Relaxed surfaces of ZnSiNi14 (I4/mmm)

Miller indices refer to the conventional cell with roughly a = 7.0 Å, c = 7.0 Å. A slab's termination, or an adsorbate's site, needn't be the most stable one. Unless it was free, the lattice is the bulk crystal's, which may come from another functional.

A (111) slab (56 Ni, 4 Si and 4 Zn atoms, net moment 35.2 μB), relaxed in r2SCAN:
64
Lattice="9.8546 0 0 4.9273 8.5614 0 0 0 20.0737" pbc="T T F"
Zn 9.855 0.035 6.879
Ni 2.515 0.025 7.041
Ni 7.34 0.025 7.041
Ni 3.695 2.166 7.03
Ni 6.16 2.166 7.03
Ni 4.927 4.323 7.044
Ni 7.377 4.317 7.042
Ni 12.332 4.317 7.042
Ni 8.626 6.458 7.038
Ni 11.083 6.458 7.038
Si 4.927 0.052 7.089
Ni 8.62 2.206 7.08
Ni 11.09 2.206 7.08
Ni 9.855 4.3 7.073
Ni 6.181 6.431 7.056
Ni 13.528 6.431 7.056
Ni 3.683 0.744 9.043
Ni 6.171 0.744 9.043
Ni 1.227 0.76 9.037
Ni 8.627 0.76 9.037
Ni 2.44 2.881 9.045
Zn 4.927 2.891 9.038
Ni 7.414 2.881 9.045
Si 9.855 2.887 9.039
Ni 8.62 5.015 9.015
Ni 11.089 5.015 9.015
Ni 7.393 7.173 9.002
Ni 9.855 7.186 9.025
Ni 12.316 7.173 9.002
Ni 3.698 5.047 9.052
Ni 6.156 5.047 9.052
Ni 4.927 7.177 9.055
Ni 4.927 1.457 11.049
Ni 9.855 1.465 11.019
Ni 8.626 3.596 11.022
Ni 11.084 3.596 11.022
Si 4.927 5.756 11.034
Ni 7.368 5.762 11.028
Zn 9.855 5.751 11.035
Ni 12.342 5.762 11.028
Ni 6.155 7.883 11.037
Ni 8.611 7.898 11.031
Ni 11.098 7.898 11.031
Ni 13.554 7.883 11.037
Ni 2.465 1.469 11.071
Ni 7.389 1.469 11.071
Ni 3.693 3.628 11.058
Ni 6.161 3.628 11.058
Si 4.927 0.029 12.985
Ni 2.515 0.056 13.033
Ni 7.34 0.056 13.033
Ni 3.699 2.185 13.036
Ni 6.156 2.185 13.036
Ni 8.601 2.212 13.017
Ni 11.109 2.212 13.017
Ni 4.927 4.343 13.001
Ni 7.405 4.326 13.032
Ni 9.855 4.32 13.03
Ni 12.305 4.326 13.032
Ni 6.162 6.437 12.994
Ni 13.547 6.437 12.994
Ni 8.622 6.477 13.044
Ni 11.087 6.477 13.044
Zn 9.855 0.047 13.195

A (111) slab with S added as an adsorbate (56 Ni, 1 S, 4 Si and 4 Zn atoms, net moment 33.8 μB), relaxed in r2SCAN with the first 32 atoms held:
65
Lattice="9.8546 0 0 4.9273 8.5614 0 0 0 20.0737" pbc="T T F"
Zn 9.855 0.035 5.629
Ni 2.515 0.025 5.791
Ni 7.34 0.025 5.791
Si 4.927 0.052 5.839
Ni 3.695 2.166 5.78
Ni 6.16 2.166 5.78
Ni 8.62 2.206 5.83
Ni 11.09 2.206 5.83
Ni 4.927 4.323 5.794
Ni 7.377 4.317 5.792
Ni 9.855 4.3 5.823
Ni 12.332 4.317 5.792
Ni 6.181 6.431 5.806
Ni 13.528 6.431 5.806
Ni 8.626 6.458 5.788
Ni 11.083 6.458 5.788
Ni 3.683 0.744 7.793
Ni 6.171 0.744 7.793
Ni 1.227 0.76 7.787
Ni 8.627 0.76 7.787
Ni 2.44 2.881 7.795
Zn 4.927 2.891 7.788
Ni 7.414 2.881 7.795
Si 9.855 2.887 7.789
Ni 3.698 5.047 7.802
Ni 6.156 5.047 7.802
Ni 8.62 5.015 7.765
Ni 11.089 5.015 7.765
Ni 4.927 7.177 7.805
Ni 7.393 7.173 7.752
Ni 9.855 7.186 7.775
Ni 12.316 7.173 7.752
Ni 2.47 1.471 9.822
Ni 4.929 1.456 9.789
Ni 7.391 1.468 9.809
Ni 9.862 1.464 9.77
Ni 3.69 3.633 9.807
Ni 6.168 3.622 9.804
Ni 8.639 3.593 9.768
Ni 11.094 3.596 9.773
Zn 9.866 5.74 9.827
Si 4.925 5.75 9.789
Ni 7.375 5.757 9.779
Ni 12.34 5.756 9.787
Ni 6.157 7.882 9.785
Ni 8.616 7.89 9.78
Ni 11.101 7.89 9.782
Ni 13.555 7.874 9.788
Si 4.938 0.033 11.717
Ni 4.945 4.335 11.745
Ni 6.168 6.437 11.745
Ni 2.515 0.049 11.783
Ni 7.369 0.075 11.769
Ni 1.264 2.172 11.77
Ni 3.722 2.157 11.78
Ni 6.16 2.175 11.776
Ni 8.597 2.2 11.751
Ni 2.512 4.289 11.824
Ni 7.389 4.313 11.768
Ni 9.811 4.279 11.846
Ni 3.726 6.451 11.753
Ni 8.597 6.488 11.811
Ni 11.078 6.56 11.862
Zn 9.862 0.044 11.957
S 11.095 5.048 13.364

A (111) slab with S added as an adsorbate (56 Ni, 1 S, 4 Si and 4 Zn atoms, net moment 34.7 μB), relaxed in r2SCAN with the first 32 atoms held:
65
Lattice="9.8546 0 0 4.9273 8.5614 0 0 0 20.0737" pbc="T T F"
Zn 9.855 0.035 5.629
Ni 2.515 0.025 5.791
Ni 7.34 0.025 5.791
Si 4.927 0.052 5.839
Ni 3.695 2.166 5.78
Ni 6.16 2.166 5.78
Ni 8.62 2.206 5.83
Ni 11.09 2.206 5.83
Ni 4.927 4.323 5.794
Ni 7.377 4.317 5.792
Ni 9.855 4.3 5.823
Ni 12.332 4.317 5.792
Ni 6.181 6.431 5.806
Ni 13.528 6.431 5.806
Ni 8.626 6.458 5.788
Ni 11.083 6.458 5.788
Ni 3.683 0.744 7.793
Ni 6.171 0.744 7.793
Ni 1.227 0.76 7.787
Ni 8.627 0.76 7.787
Ni 2.44 2.881 7.795
Zn 4.927 2.891 7.788
Ni 7.414 2.881 7.795
Si 9.855 2.887 7.789
Ni 3.698 5.047 7.802
Ni 6.156 5.047 7.802
Ni 8.62 5.015 7.765
Ni 11.089 5.015 7.765
Ni 4.927 7.177 7.805
Ni 7.393 7.173 7.752
Ni 9.855 7.186 7.775
Ni 12.316 7.173 7.752
Ni 2.465 1.469 9.822
Ni 4.927 1.458 9.794
Ni 7.39 1.469 9.822
Ni 9.855 1.465 9.761
Ni 3.703 3.632 9.817
Ni 6.152 3.632 9.817
Ni 8.614 3.6 9.773
Ni 11.095 3.6 9.773
Zn 9.855 5.748 9.784
Si 4.927 5.755 9.845
Ni 7.358 5.767 9.793
Ni 12.351 5.767 9.793
Ni 6.157 7.873 9.794
Ni 8.609 7.895 9.776
Ni 11.1 7.895 9.776
Ni 13.553 7.873 9.794
Si 4.927 0.033 11.733
Ni 2.527 0.059 11.779
Ni 7.328 0.059 11.779
Ni 3.7 2.169 11.783
Ni 6.155 2.169 11.783
Ni 8.602 2.206 11.767
Ni 11.107 2.206 11.767
Ni 4.927 4.293 11.825
Ni 7.436 4.307 11.792
Ni 9.855 4.322 11.775
Ni 12.273 4.307 11.792
Ni 6.186 6.458 11.831
Ni 8.632 6.492 11.79
Ni 11.077 6.492 11.79
Ni 13.524 6.458 11.831
Zn 9.855 0.062 11.93
S 4.927 5.718 13.421
